Relaxed structures from a DFT study of these cases:
- MoCl5 adsorbed on a full inhibitor layer of 3-hexyne (bound by hexyne → C6H9* + ½ H2; 2.8 per nm²) on bare TiN(100)
- MoCl5 adsorbed on a full inhibitor layer of 3-hexyne (bound by hexyne → C6H9* + ½ H2; 2.8 per nm²), less one molecule per cell, on bare TiN(100)

They can include metastable forms and reference structures, such as a clean host or a free molecule. Learned potentials proposed many of the starting structures, and made any amorphous part.

A slab (C30Cl5H45MoN80Ti80, net moment 2.8 μB), relaxed in r2SCAN+rVV10 with the first 80 atoms held:
241
Lattice="13.3585 0 0 0 13.3585 0 0 0 27.5" pbc="T T F"
N 0 0 6
N 6.679 0 6
Ti 4.676 0.668 6
Ti 11.355 0.668 6
N 2.672 1.336 6
N 9.351 1.336 6
Ti 0.668 2.004 6
Ti 7.347 2.004 6
N 5.343 2.672 6
N 12.023 2.672 6
Ti 3.34 3.34 6
Ti 10.019 3.34 6
N 1.336 4.008 6
N 8.015 4.008 6
Ti 6.011 4.676 6
Ti 12.691 4.676 6
N 4.008 5.343 6
N 10.687 5.343 6
Ti 2.004 6.011 6
Ti 8.683 6.011 6
N 0 6.679 6
N 6.679 6.679 6
Ti 4.676 7.347 6
Ti 11.355 7.347 6
N 2.672 8.015 6
N 9.351 8.015 6
Ti 0.668 8.683 6
Ti 7.347 8.683 6
N 5.343 9.351 6
N 12.023 9.351 6
Ti 3.34 10.019 6
Ti 10.019 10.019 6
N 1.336 10.687 6
N 8.015 10.687 6
Ti 6.011 11.355 6
Ti 12.691 11.355 6
N 4.008 12.023 6
N 10.687 12.023 6
Ti 2.004 12.691 6
Ti 8.683 12.691 6
Ti 0 0 8.112
Ti 6.679 0 8.112
N 4.676 0.668 8.112
N 11.355 0.668 8.112
Ti 2.672 1.336 8.112
Ti 9.351 1.336 8.112
N 0.668 2.004 8.112
N 7.347 2.004 8.112
Ti 5.343 2.672 8.112
Ti 12.023 2.672 8.112
N 3.34 3.34 8.112
N 10.019 3.34 8.112
Ti 1.336 4.008 8.112
Ti 8.015 4.008 8.112
N 6.011 4.676 8.112
N 12.691 4.676 8.112
Ti 4.008 5.343 8.112
Ti 10.687 5.343 8.112
N 2.004 6.011 8.112
N 8.683 6.011 8.112
Ti 0 6.679 8.112
Ti 6.679 6.679 8.112
N 4.676 7.347 8.112
N 11.355 7.347 8.112
Ti 2.672 8.015 8.112
Ti 9.351 8.015 8.112
N 0.668 8.683 8.112
N 7.347 8.683 8.112
Ti 5.343 9.351 8.112
Ti 12.023 9.351 8.112
N 3.34 10.019 8.112
N 10.019 10.019 8.112
Ti 1.336 10.687 8.112
Ti 8.015 10.687 8.112
N 6.011 11.355 8.112
N 12.691 11.355 8.112
Ti 4.008 12.023 8.112
Ti 10.687 12.023 8.112
N 2.004 12.691 8.112
N 8.683 12.691 8.112
Ti 4.695 0.659 10.206
N 2.668 1.333 10.23
Ti 0.64 2.007 10.216
Ti 7.375 1.98 10.218
N 5.351 2.676 10.234
Ti 10.045 3.332 10.239
Ti 3.344 3.36 10.212
N 1.332 4.016 10.237
N 8.018 4.009 10.239
Ti 5.995 4.711 10.215
Ti 12.66 4.672 10.215
N 4.006 5.35 10.248
Ti 2.035 6.029 10.239
Ti 8.696 6.015 10.24
N 0.008 6.683 10.241
Ti 11.356 7.343 10.24
Ti 4.684 7.352 10.25
N 2.671 8.014 10.246
Ti 0.67 8.716 10.223
Ti 7.32 8.678 10.243
Ti 3.354 9.991 10.23
N 1.343 10.688 10.248
Ti 12.688 11.338 10.239
Ti 6.036 11.351 10.242
N 4.011 12.016 10.238
Ti 1.989 12.659 10.219
N 6.679 13.357 10.247
N 13.346 13.354 10.247
Ti 11.323 0.672 10.255
N 9.349 1.336 10.271
N 12.023 2.663 10.253
N 10.683 5.343 10.255
N 6.684 6.681 10.257
N 9.348 8.021 10.253
N 12.016 9.348 10.268
N 5.343 9.353 10.258
Ti 10.016 10.036 10.261
N 8.021 10.682 10.251
N 10.686 12.024 10.274
Ti 8.679 12.696 10.256
Ti 2.671 1.339 12.204
Ti 5.336 2.671 12.215
Ti 1.339 4.005 12.222
Ti 8.018 4.023 12.223
Ti 0.007 6.678 12.239
Ti 4.009 12.025 12.227
Ti 0.01 13.357 12.242
N 4.645 0.682 12.314
N 0.688 1.997 12.331
N 7.328 2.041 12.282
N 3.332 3.319 12.34
N 9.995 3.327 12.326
N 6.028 4.652 12.285
N 12.72 4.693 12.285
Ti 9.358 8.003 12.253
N 0.653 8.676 12.276
N 7.345 8.656 12.321
N 3.37 10.024 12.284
N 10.021 10.008 12.35
N 5.998 11.386 12.317
N 12.719 11.355 12.331
N 2.009 12.706 12.347
N 8.681 12.681 12.345
Ti 6.662 0.032 12.389
N 11.351 0.683 12.363
Ti 12.033 2.675 12.38
Ti 4.003 5.32 12.384
Ti 10.716 5.329 12.431
N 2.003 5.999 12.353
N 8.688 6.005 12.371
Ti 6.641 6.668 12.402
N 11.356 7.328 12.356
N 4.664 7.369 12.355
Ti 2.662 8.026 12.363
Ti 12.036 9.348 12.389
Ti 1.348 10.698 12.419
Ti 7.976 10.689 12.357
Ti 10.694 12.016 12.379
Ti 9.305 1.345 12.472
Ti 5.327 9.36 12.491
H 0.313 7.121 14.539
C 6.364 0.31 14.629
C 1.713 10.675 14.613
C 7.566 0.648 14.733
C 12.425 2.767 14.682
C 11.667 3.753 14.747
H 9.8 4.554 14.703
C 10.845 4.872 14.669
C 4.152 5.011 14.658
C 6.384 6.383 14.731
C 2.256 8.11 14.675
C 1.988 9.446 14.743
H 9.881 9.493 14.746
C 5.487 9.6 14.74
C 6.645 10.142 14.732
C 7.949 10.465 14.712
H 9.609 0.438 14.839
H 12.932 0.721 14.849
C 8.829 1.202 14.768
H 7.62 4.612 14.805
C 5.164 5.743 14.789
H 8.529 8.374 14.796
H 3.29 7.823 14.858
Cl 12.196 9.175 14.878
H 8.249 11.484 14.946
Cl 11.046 12.151 14.857
H 4.281 0.326 15.002
H 2.225 4.163 15.045
H 6.377 7.436 15.012
H 1.885 12.755 14.993
H 1.662 6.086 15.054
C 1.242 7.084 15.127
C 8.872 9.357 15.147
H 8.483 6.111 15.184
H 0.852 1.838 15.283
H 3.58 3.109 15.311
C 7.539 5.584 15.308
C 13.128 1.667 15.37
H 10.615 6.918 15.375
H 5.084 12.18 15.407
C 5.197 13.269 15.448
C 3.244 4.145 15.456
C 1.542 11.85 15.512
C 11.12 5.995 15.657
H 12.18 6.226 15.725
H 0.465 11.981 15.674
C 8.965 2.228 15.893
H 9.932 2.719 15.866
H 8.178 2.98 15.855
H 4.683 8.191 16.129
C 4.844 9.273 16.079
H 3.849 9.711 16.117
H 0.904 7.257 16.154
H 8.87 9.242 16.245
H 7.41 5.369 16.374
H 10.779 5.733 16.662
Mo 10.837 10.388 16.652
H 3.324 11.668 16.738
C 12.718 1.503 16.831
C 5.35 0.385 16.894
H 11.669 1.211 16.902
H 5.474 1.47 16.925
H 8.88 1.717 16.858
C 3.22 4.481 16.943
C 2.243 11.719 16.859
H 2.885 5.507 17.104
H 13.304 0.716 17.306
H 6.632 9.209 17.324
C 5.661 9.709 17.289
H 5.857 10.783 17.277
H 6.235 13.293 17.347
H 12.858 2.436 17.379
H 4.22 4.386 17.368
H 1.906 10.823 17.379
H 4.477 0.12 17.491
H 2.55 3.81 17.483
H 2.009 12.575 17.496
Cl 9.138 11.651 17.658
Cl 12.533 11.316 17.897
Cl 10.674 8.484 17.996
H 5.129 9.471 18.212

A slab (C30Cl5H45MoN80Ti80, net moment 1 μB), relaxed in r2SCAN+rVV10 with the first 80 atoms held:
241
Lattice="13.3585 0 0 0 13.3585 0 0 0 27.5" pbc="T T F"
N 0 0 6
N 6.679 0 6
Ti 4.676 0.668 6
Ti 11.355 0.668 6
N 2.672 1.336 6
N 9.351 1.336 6
Ti 0.668 2.004 6
Ti 7.347 2.004 6
N 5.343 2.672 6
N 12.023 2.672 6
Ti 3.34 3.34 6
Ti 10.019 3.34 6
N 1.336 4.008 6
N 8.015 4.008 6
Ti 6.011 4.676 6
Ti 12.691 4.676 6
N 4.008 5.343 6
N 10.687 5.343 6
Ti 2.004 6.011 6
Ti 8.683 6.011 6
N 0 6.679 6
N 6.679 6.679 6
Ti 4.676 7.347 6
Ti 11.355 7.347 6
N 2.672 8.015 6
N 9.351 8.015 6
Ti 0.668 8.683 6
Ti 7.347 8.683 6
N 5.343 9.351 6
N 12.023 9.351 6
Ti 3.34 10.019 6
Ti 10.019 10.019 6
N 1.336 10.687 6
N 8.015 10.687 6
Ti 6.011 11.355 6
Ti 12.691 11.355 6
N 4.008 12.023 6
N 10.687 12.023 6
Ti 2.004 12.691 6
Ti 8.683 12.691 6
Ti 0 0 8.112
Ti 6.679 0 8.112
N 4.676 0.668 8.112
N 11.355 0.668 8.112
Ti 2.672 1.336 8.112
Ti 9.351 1.336 8.112
N 0.668 2.004 8.112
N 7.347 2.004 8.112
Ti 5.343 2.672 8.112
Ti 12.023 2.672 8.112
N 3.34 3.34 8.112
N 10.019 3.34 8.112
Ti 1.336 4.008 8.112
Ti 8.015 4.008 8.112
N 6.011 4.676 8.112
N 12.691 4.676 8.112
Ti 4.008 5.343 8.112
Ti 10.687 5.343 8.112
N 2.004 6.011 8.112
N 8.683 6.011 8.112
Ti 0 6.679 8.112
Ti 6.679 6.679 8.112
N 4.676 7.347 8.112
N 11.355 7.347 8.112
Ti 2.672 8.015 8.112
Ti 9.351 8.015 8.112
N 0.668 8.683 8.112
N 7.347 8.683 8.112
Ti 5.343 9.351 8.112
Ti 12.023 9.351 8.112
N 3.34 10.019 8.112
N 10.019 10.019 8.112
Ti 1.336 10.687 8.112
Ti 8.015 10.687 8.112
N 6.011 11.355 8.112
N 12.691 11.355 8.112
Ti 4.008 12.023 8.112
Ti 10.687 12.023 8.112
N 2.004 12.691 8.112
N 8.683 12.691 8.112
Ti 4.707 0.652 10.219
N 2.673 1.337 10.235
Ti 0.633 1.989 10.234
Ti 7.362 1.979 10.216
N 5.349 2.675 10.232
Ti 10.06 3.336 10.241
Ti 3.341 3.354 10.217
N 1.335 4.011 10.245
N 8.021 4.007 10.234
Ti 5.992 4.71 10.211
Ti 12.672 4.672 10.214
N 4.003 5.348 10.25
N 10.684 5.345 10.248
Ti 2.038 6.037 10.241
Ti 8.69 6.018 10.238
N 0.007 6.679 10.23
Ti 11.351 7.339 10.232
Ti 0.672 8.692 10.205
Ti 7.305 8.679 10.246
N 12.015 9.351 10.236
Ti 3.372 9.983 10.24
Ti 10.007 10.038 10.24
N 1.339 10.688 10.242
Ti 6.036 11.356 10.243
Ti 12.659 11.367 10.225
N 4.011 12.014 10.242
Ti 1.992 12.689 10.206
N 6.687 13.354 10.25
Ti 11.351 0.668 10.264
N 9.359 1.336 10.267
N 12.03 2.664 10.274
N 6.679 6.681 10.258
Ti 4.672 7.352 10.257
N 2.67 8.021 10.266
N 9.342 8.023 10.253
N 5.341 9.352 10.268
N 8.014 10.679 10.258
N 10.674 12.03 10.276
Ti 8.676 12.689 10.253
N 13.352 13.354 10.255
Ti 2.669 1.331 12.216
Ti 5.345 2.67 12.213
Ti 1.341 4.002 12.237
Ti 8.017 4.024 12.211
Ti 0.007 6.68 12.233
Ti 1.343 10.698 12.238
Ti 4.019 12.027 12.233
N 0.701 1.991 12.346
N 7.345 2.049 12.27
N 3.334 3.317 12.342
N 10.01 3.337 12.328
N 6.027 4.644 12.273
N 12.716 4.708 12.264
N 11.353 7.34 12.341
Ti 9.352 8.004 12.253
N 0.654 8.691 12.251
N 7.344 8.65 12.32
Ti 12.035 9.359 12.314
N 10.011 10.008 12.313
N 12.685 11.34 12.284
N 5.999 11.382 12.337
N 2.038 12.684 12.289
N 8.67 12.687 12.333
Ti -0.001 13.329 12.348
N 4.671 0.675 12.355
N 11.363 0.684 12.369
Ti 9.349 1.353 12.354
Ti 12.083 2.694 12.448
Ti 3.99 5.329 12.39
Ti 10.7 5.323 12.388
N 2.001 6.007 12.358
N 8.683 6.005 12.372
Ti 6.654 6.653 12.394
N 4.653 7.366 12.362
Ti 2.635 8.059 12.443
N 3.332 10.038 12.374
Ti 7.965 10.675 12.369
Ti 6.687 0.013 12.465
Ti 5.313 9.333 12.506
Ti 10.664 12.011 12.474
H 0.242 7.082 14.406
C 6.785 0.419 14.602
C 4.139 5.031 14.64
H 8.954 2.788 14.686
C 12.626 3.147 14.708
H 9.761 4.618 14.75
C 10.776 5.008 14.707
C 6.438 6.276 14.721
C 2.087 8.248 14.728
Cl 12.196 9.246 14.725
C 5.515 9.396 14.748
H 9.885 9.441 14.719
Cl 0.335 12.843 14.736
C 7.894 1.031 14.837
C 11.705 4.005 14.759
H 7.592 4.439 14.821
C 5.188 5.716 14.765
H 8.508 8.289 14.798
C 6.639 10.011 14.778
C 7.932 10.363 14.78
Cl 10.617 12.028 14.778
H 1.656 6.152 14.94
H 3.131 7.968 14.89
H 4.697 0.546 15.003
C 9.007 1.745 15.002
C 1.146 7.103 15.045
H 6.504 7.33 14.981
H 8.218 11.388 15.008
C 8.902 9.256 15.136
H 2.201 4.296 15.188
H 8.487 5.923 15.233
H 10.44 7.097 15.223
C 7.532 5.418 15.32
C 1.772 9.519 15.27
H 1.066 2.258 15.437
H 3.517 3.178 15.379
H 4.176 11.356 15.417
H 11.039 1.207 15.547
C 3.245 4.233 15.52
C 5.631 0.454 15.567
C 10.988 6.229 15.587
H 12.035 6.511 15.641
C 2.195 10.699 15.749
H 2.981 12.632 15.729
C 0.047 2.465 15.783
H 4.692 7.794 15.893
C 10.085 1.441 16.012
H 12.986 1.481 15.989
C 4.947 8.844 16.046
C 3.305 11.628 16.024
H 5.588 12.829 16.042
H 0.73 7.183 16.053
Mo 0.269 10.684 16.053
H 5.771 2.534 16.169
H 9.034 9.175 16.221
H 4.004 9.326 16.283
H 7.359 5.2 16.379
H 9.807 0.598 16.639
C 5.709 1.543 16.63
H 10.226 2.322 16.644
H 10.653 6.03 16.611
H 0.458 4.286 16.91
C 3.365 4.614 16.992
C 0.054 3.284 17.071
H 6.804 8.364 17.065
H 3.023 5.639 17.152
C 5.896 8.947 17.235
H 6.596 1.419 17.255
H 4.829 1.523 17.278
H 4.407 4.551 17.31
H 12.394 3.396 17.448
H 6.197 9.98 17.42
C 3.675 11.655 17.518
H 2.771 3.951 17.621
Cl 13.144 9.118 17.729
H 4.582 12.239 17.677
H 0.645 2.783 17.84
Cl 0.347 12.288 17.794
H 3.847 10.651 17.904
H 5.416 8.566 18.139
H 2.867 12.099 18.093

A slab (C30Cl5H45MoN80Ti80, net moment 2.8 μB), relaxed in r2SCAN+rVV10 with the first 80 atoms held:
241
Lattice="13.3585 0 0 0 13.3585 0 0 0 27.5" pbc="T T F"
N 0 0 6
N 6.679 0 6
Ti 4.676 0.668 6
Ti 11.355 0.668 6
N 2.672 1.336 6
N 9.351 1.336 6
Ti 0.668 2.004 6
Ti 7.347 2.004 6
N 5.343 2.672 6
N 12.023 2.672 6
Ti 3.34 3.34 6
Ti 10.019 3.34 6
N 1.336 4.008 6
N 8.015 4.008 6
Ti 6.011 4.676 6
Ti 12.691 4.676 6
N 4.008 5.343 6
N 10.687 5.343 6
Ti 2.004 6.011 6
Ti 8.683 6.011 6
N 0 6.679 6
N 6.679 6.679 6
Ti 4.676 7.347 6
Ti 11.355 7.347 6
N 2.672 8.015 6
N 9.351 8.015 6
Ti 0.668 8.683 6
Ti 7.347 8.683 6
N 5.343 9.351 6
N 12.023 9.351 6
Ti 3.34 10.019 6
Ti 10.019 10.019 6
N 1.336 10.687 6
N 8.015 10.687 6
Ti 6.011 11.355 6
Ti 12.691 11.355 6
N 4.008 12.023 6
N 10.687 12.023 6
Ti 2.004 12.691 6
Ti 8.683 12.691 6
Ti 0 0 8.112
Ti 6.679 0 8.112
N 4.676 0.668 8.112
N 11.355 0.668 8.112
Ti 2.672 1.336 8.112
Ti 9.351 1.336 8.112
N 0.668 2.004 8.112
N 7.347 2.004 8.112
Ti 5.343 2.672 8.112
Ti 12.023 2.672 8.112
N 3.34 3.34 8.112
N 10.019 3.34 8.112
Ti 1.336 4.008 8.112
Ti 8.015 4.008 8.112
N 6.011 4.676 8.112
N 12.691 4.676 8.112
Ti 4.008 5.343 8.112
Ti 10.687 5.343 8.112
N 2.004 6.011 8.112
N 8.683 6.011 8.112
Ti 0 6.679 8.112
Ti 6.679 6.679 8.112
N 4.676 7.347 8.112
N 11.355 7.347 8.112
Ti 2.672 8.015 8.112
Ti 9.351 8.015 8.112
N 0.668 8.683 8.112
N 7.347 8.683 8.112
Ti 5.343 9.351 8.112
Ti 12.023 9.351 8.112
N 3.34 10.019 8.112
N 10.019 10.019 8.112
Ti 1.336 10.687 8.112
Ti 8.015 10.687 8.112
N 6.011 11.355 8.112
N 12.691 11.355 8.112
Ti 4.008 12.023 8.112
Ti 10.687 12.023 8.112
N 2.004 12.691 8.112
N 8.683 12.691 8.112
Ti 4.698 0.66 10.214
Ti 11.33 0.67 10.245
N 2.67 1.334 10.232
Ti 0.644 2.012 10.221
Ti 7.362 1.982 10.215
N 5.348 2.677 10.233
N 12.022 2.662 10.245
Ti 10.044 3.339 10.235
Ti 3.343 3.361 10.208
N 1.333 4.019 10.239
N 8.017 4.007 10.243
Ti 5.996 4.708 10.222
Ti 12.662 4.67 10.214
N 0.007 6.683 10.247
Ti 11.356 7.346 10.241
Ti 0.672 8.713 10.227
Ti 7.321 8.676 10.244
Ti 3.354 9.986 10.229
N 8.021 10.677 10.245
Ti 12.686 11.341 10.233
Ti 6.034 11.352 10.237
N 4.011 12.017 10.238
Ti 1.991 12.663 10.216
Ti 8.672 12.689 10.243
N 6.679 13.354 10.241
N 13.348 13.357 10.244
N 9.348 1.336 10.258
N 10.683 5.346 10.254
N 4.005 5.351 10.256
Ti 2.033 6.034 10.251
Ti 8.693 6.011 10.251
N 6.684 6.679 10.265
Ti 4.683 7.351 10.252
N 2.67 8.015 10.255
N 9.348 8.02 10.253
N 12.019 9.35 10.263
N 5.344 9.351 10.262
Ti 10.019 10.035 10.256
N 1.342 10.689 10.25
N 10.684 12.025 10.273
Ti 0.003 0.004 12.238
Ti 2.669 1.335 12.208
Ti 5.337 2.67 12.217
Ti 1.339 4.01 12.225
Ti 8.021 4.015 12.244
Ti 13.351 6.682 12.248
Ti 4.013 12.028 12.229
N 11.352 0.678 12.346
N 0.684 2.002 12.349
N 7.322 2.029 12.272
N 3.328 3.323 12.319
N 10.005 3.332 12.309
N 6.027 4.649 12.294
N 12.718 4.685 12.281
N 11.355 7.339 12.35
N 4.667 7.368 12.344
Ti 9.361 8.001 12.256
N 0.657 8.682 12.289
N 7.347 8.653 12.314
N 3.375 10.028 12.274
N 10.024 10.012 12.341
Ti 7.988 10.689 12.347
N 6 11.381 12.311
N 12.711 11.371 12.327
N 2.011 12.712 12.331
N 8.678 12.68 12.325
Ti 6.657 0.011 12.421
N 4.656 0.678 12.353
Ti 9.308 1.326 12.37
Ti 12.025 2.662 12.381
Ti 4.016 5.325 12.405
Ti 10.705 5.314 12.413
N 1.997 6.007 12.389
N 8.688 6.001 12.396
Ti 6.657 6.655 12.405
Ti 2.644 8.035 12.399
Ti 12.04 9.365 12.376
Ti 1.352 10.714 12.411
Ti 10.688 12.026 12.389
Ti 5.336 9.369 12.479
H 8.989 3.753 14.454
C 6.667 0.152 14.624
H 13.013 6.081 14.579
H 3.57 8.165 14.617
C 1.755 10.853 14.617
C 12.207 2.68 14.654
C 4.164 5.011 14.655
C 11.109 5.058 14.717
C 2.493 8.337 14.68
H 8.6 8.318 14.747
H 9.954 9.442 14.703
C 2.152 9.661 14.734
C 6.712 10.106 14.722
C 8.017 10.411 14.691
C 7.789 0.73 14.791
C 8.829 1.597 14.768
H 3.842 2.301 14.818
C 11.601 3.767 14.777
C 5.162 5.769 14.804
C 6.317 6.508 14.766
H 6.147 7.587 14.753
Cl 12.333 9.363 14.821
C 5.53 9.624 14.761
H 7.365 3.166 14.932
H 2.198 4.204 14.911
H 8.324 11.433 14.905
Cl 10.79 12.227 14.874
H 1.894 12.952 14.871
H 12.678 0.637 14.959
H 9.812 1.26 15.087
C 8.441 3.029 15.067
H 10.117 5.189 15.147
C 8.945 9.299 15.102
C 12.1 6.097 15.195
H 8.436 6.156 15.157
H 1.704 6.374 15.152
H 11.675 7.093 15.164
H 4.667 0.24 15.278
H 0.624 1.765 15.267
C 12.904 1.612 15.405
C 3.154 4.261 15.453
C 1.589 12.071 15.452
H 5.424 12.052 15.53
C 1.781 7.364 15.597
H 0.515 12.185 15.64
C 5.604 13.128 15.604
C 3.642 2.843 15.748
C 7.474 6.1 15.668
H 0.785 7.719 15.848
H 7.347 5.088 16.042
H 8.673 3.298 16.103
C 4.924 9.379 16.144
H 12.441 5.916 16.219
H 4.615 8.332 16.212
H 8.947 9.165 16.198
H 4.003 9.955 16.231
H 2.899 2.282 16.321
H 4.569 2.865 16.321
H 2.938 4.778 16.392
H 7.529 6.762 16.537
H 2.34 7.259 16.535
Mo 10.884 10.357 16.613
H 3.408 12.005 16.634
C 2.329 12.041 16.784
C 12.553 1.576 16.889
C 5.934 0.161 17.04
H 11.491 1.367 17.027
H 6.102 1.238 17.117
H 6.748 9.062 17.289
C 5.855 9.691 17.309
H 6.197 10.726 17.299
H 13.105 0.784 17.396
H 12.78 2.534 17.361
H 2.026 11.173 17.369
H 2.094 12.933 17.369
H 6.846 13.019 17.371
H 5.124 13.251 17.721
Cl 10.879 8.328 17.785
Cl 12.6 11.318 17.811
Cl 9.174 11.414 17.806
H 5.343 9.512 18.256

A slab (C30H45N80Ti80), relaxed in r2SCAN+rVV10 with the first 80 atoms held:
235
Lattice="13.3585 0 0 0 13.3585 0 0 0 25" pbc="T T F"
N 0 0 6
N 6.679 0 6
Ti 4.676 0.668 6
Ti 11.355 0.668 6
N 2.672 1.336 6
N 9.351 1.336 6
Ti 0.668 2.004 6
Ti 7.347 2.004 6
N 5.343 2.672 6
N 12.023 2.672 6
Ti 3.34 3.34 6
Ti 10.019 3.34 6
N 1.336 4.008 6
N 8.015 4.008 6
Ti 6.011 4.676 6
Ti 12.691 4.676 6
N 4.008 5.343 6
N 10.687 5.343 6
Ti 2.004 6.011 6
Ti 8.683 6.011 6
N 0 6.679 6
N 6.679 6.679 6
Ti 4.676 7.347 6
Ti 11.355 7.347 6
N 2.672 8.015 6
N 9.351 8.015 6
Ti 0.668 8.683 6
Ti 7.347 8.683 6
N 5.343 9.351 6
N 12.023 9.351 6
Ti 3.34 10.019 6
Ti 10.019 10.019 6
N 1.336 10.687 6
N 8.015 10.687 6
Ti 6.011 11.355 6
Ti 12.691 11.355 6
N 4.008 12.023 6
N 10.687 12.023 6
Ti 2.004 12.691 6
Ti 8.683 12.691 6
Ti 0 0 8.112
Ti 6.679 0 8.112
N 4.676 0.668 8.112
N 11.355 0.668 8.112
Ti 2.672 1.336 8.112
Ti 9.351 1.336 8.112
N 0.668 2.004 8.112
N 7.347 2.004 8.112
Ti 5.343 2.672 8.112
Ti 12.023 2.672 8.112
N 3.34 3.34 8.112
N 10.019 3.34 8.112
Ti 1.336 4.008 8.112
Ti 8.015 4.008 8.112
N 6.011 4.676 8.112
N 12.691 4.676 8.112
Ti 4.008 5.343 8.112
Ti 10.687 5.343 8.112
N 2.004 6.011 8.112
N 8.683 6.011 8.112
Ti 0 6.679 8.112
Ti 6.679 6.679 8.112
N 4.676 7.347 8.112
N 11.355 7.347 8.112
Ti 2.672 8.015 8.112
Ti 9.351 8.015 8.112
N 0.668 8.683 8.112
N 7.347 8.683 8.112
Ti 5.343 9.351 8.112
Ti 12.023 9.351 8.112
N 3.34 10.019 8.112
N 10.019 10.019 8.112
Ti 1.336 10.687 8.112
Ti 8.015 10.687 8.112
N 6.011 11.355 8.112
N 12.691 11.355 8.112
Ti 4.008 12.023 8.112
Ti 10.687 12.023 8.112
N 2.004 12.691 8.112
N 8.683 12.691 8.112
N 13.35 0.002 10.242
Ti 4.699 0.658 10.218
Ti 11.336 0.696 10.242
N 2.671 1.333 10.235
Ti 0.645 2.007 10.223
Ti 7.365 1.985 10.22
N 5.349 2.676 10.235
N 12.022 2.667 10.245
Ti 10.045 3.34 10.239
Ti 3.343 3.359 10.21
N 1.335 4.017 10.241
N 8.017 4.008 10.244
Ti 5.994 4.707 10.222
Ti 12.667 4.657 10.217
Ti 8.686 6.013 10.247
N 0.01 6.68 10.24
Ti 11.355 7.326 10.225
N 9.345 8.013 10.243
Ti 0.695 8.71 10.218
Ti 7.317 8.675 10.244
N 12.02 9.348 10.235
Ti 3.351 9.993 10.248
Ti 9.992 10.022 10.222
N 1.346 10.688 10.245
N 8.015 10.68 10.244
Ti 6.035 11.345 10.244
Ti 12.711 11.352 10.216
N 4.012 12.016 10.246
N 10.684 12.029 10.243
Ti 1.992 12.661 10.223
Ti 8.655 12.698 10.233
N 6.675 13.354 10.242
N 9.349 1.338 10.256
N 10.683 5.342 10.252
N 4.006 5.352 10.259
Ti 2.036 6.031 10.254
N 6.68 6.68 10.263
Ti 4.681 7.356 10.264
N 2.677 8.016 10.263
N 5.344 9.354 10.268
Ti 0.001 0.003 12.234
Ti 2.672 1.335 12.211
Ti 5.343 2.67 12.218
Ti 1.333 4.008 12.226
Ti 8.025 4.016 12.236
Ti 0.001 6.686 12.229
Ti 9.355 8 12.237
Ti 12.019 9.353 12.216
Ti 4 12.021 12.236
Ti 10.693 12.027 12.221
N 7.329 2.027 12.292
N 3.329 3.321 12.327
N 10.004 3.335 12.323
N 6.029 4.649 12.297
N 12.718 4.692 12.294
N 0.638 8.679 12.31
N 7.365 8.659 12.33
N 3.371 10.035 12.326
N 10.036 10.013 12.333
Ti 8.034 10.685 12.335
N 6.008 11.379 12.32
N 8.695 12.675 12.337
Ti 6.658 0 12.394
N 4.656 0.677 12.357
N 11.35 0.656 12.388
Ti 9.313 1.318 12.366
N 0.68 2 12.365
Ti 12.021 2.666 12.388
Ti 4.012 5.32 12.395
Ti 10.713 5.331 12.364
N 1.997 6.007 12.393
N 8.687 6.002 12.39
Ti 6.653 6.654 12.399
N 4.669 7.372 12.357
N 11.36 7.356 12.355
Ti 2.659 8.046 12.382
Ti 1.308 10.696 12.396
N 12.675 11.36 12.362
N 2.006 12.703 12.364
Ti 5.379 9.386 12.48
C 6.634 0.117 14.634
C 12.091 2.835 14.639
H 9.187 3.592 14.593
C 1.4 10.705 14.641
C 4.18 4.992 14.675
H 12.935 6.33 14.732
H 6.115 7.597 14.743
H 3.569 8.26 14.669
C 7.771 0.647 14.827
C 8.862 1.454 14.822
H 3.896 2.28 14.783
C 11.583 3.98 14.833
C 11.075 5.243 14.82
C 5.173 5.753 14.82
C 6.308 6.523 14.755
C 2.486 8.327 14.765
C 1.974 9.585 14.793
C 5.825 9.661 14.753
C 7.038 10.095 14.785
C 8.321 10.475 14.825
H 2.23 4.152 14.919
H 9.252 8.516 14.854
H 10.398 9.867 14.948
H 8.53 11.542 14.915
H 1.438 12.798 14.938
H 7.508 3.103 14.961
H 11.52 7.357 15.012
H 9.831 1.056 15.123
H 10.028 5.344 15.101
H 1.723 6.317 15.095
H 4.606 0.184 15.2
H 12.133 0.798 15.206
C 8.565 2.901 15.163
C 11.966 6.389 15.241
H 8.425 6.571 15.183
H 0.314 1.604 15.277
C 9.411 9.523 15.262
H 5.367 11.995 15.448
C 12.607 1.742 15.508
C 3.185 4.214 15.459
C 1.135 11.9 15.491
C 7.508 6.162 15.608
C 1.856 7.258 15.628
H 0.047 11.993 15.616
C 5.532 13.07 15.553
C 3.691 2.798 15.725
H 7.631 5.086 15.699
H 0.889 7.591 15.999
C 5.11 9.498 16.089
H 4.224 10.142 16.097
H 8.738 3.124 16.222
H 4.713 8.481 16.159
H 2.956 2.214 16.286
H 4.62 2.823 16.294
H 12.195 6.362 16.313
H 2.963 4.706 16.411
H 9.421 9.41 16.352
H 2.49 7.051 16.497
H 7.408 6.568 16.622
H 2.904 11.877 16.736
C 1.819 11.884 16.855
C 5.786 0.077 17.012
C 12.417 1.972 17.003
H 5.916 1.155 17.123
H 11.359 2.093 17.24
H 12.935 2.881 17.318
C 5.972 9.758 17.318
H 6.397 10.762 17.308
H 6.805 9.051 17.359
H 1.539 10.993 17.419
H 1.548 12.765 17.442
H 6.701 12.959 17.37
H 12.806 1.134 17.586
H 4.961 13.119 17.655
H 5.385 9.644 18.233
